Relaxed structures: I4/mmm MoSi2(110) on P-3m1 BaMg2As2(0001)

1 cell of MoSi2(110) on 1 of BaMg2As2(0001), with [1-1-1] along [11-20]; the film is strained by −1.0% and −1.2% in the plane and +0.4% along its normal. The learned potential PET-MAD placed the film on the substrate, for up to three pairs of terminations. DFT then relaxed up to 6 Å on each side of the interface, with the rest of the substrate held and the rest of the film rigid, and the same atoms of each slab alone.

The strained slab of I4/mmm MoSi2(110) alone (6 Mo and 12 Si atoms), relaxed in r2SCAN+rVV10:
18
Lattice="4.468 0 0 -2.234 3.8694 0 0 0 25.6" pbc="T T F"
Si -0.512 2.247 7.129
Si 1.656 3.511 7.128
Mo 1.689 0.944 7.211
Si 0.586 0.307 9.371
Si 2.792 1.582 9.371
Mo 0.572 2.879 9.414
Mo 1.688 0.945 11.664
Si -0.542 2.238 11.66
Si 1.684 3.52 11.661
Si 0.584 0.303 13.925
Si 2.792 1.587 13.925
Mo 0.57 2.88 13.925
Mo 1.688 0.944 16.159
Si -0.538 2.237 16.2
Si 1.682 3.52 16.197
Si 0.589 0.307 18.438
Si 2.789 1.579 18.439
Mo 0.573 2.877 18.352
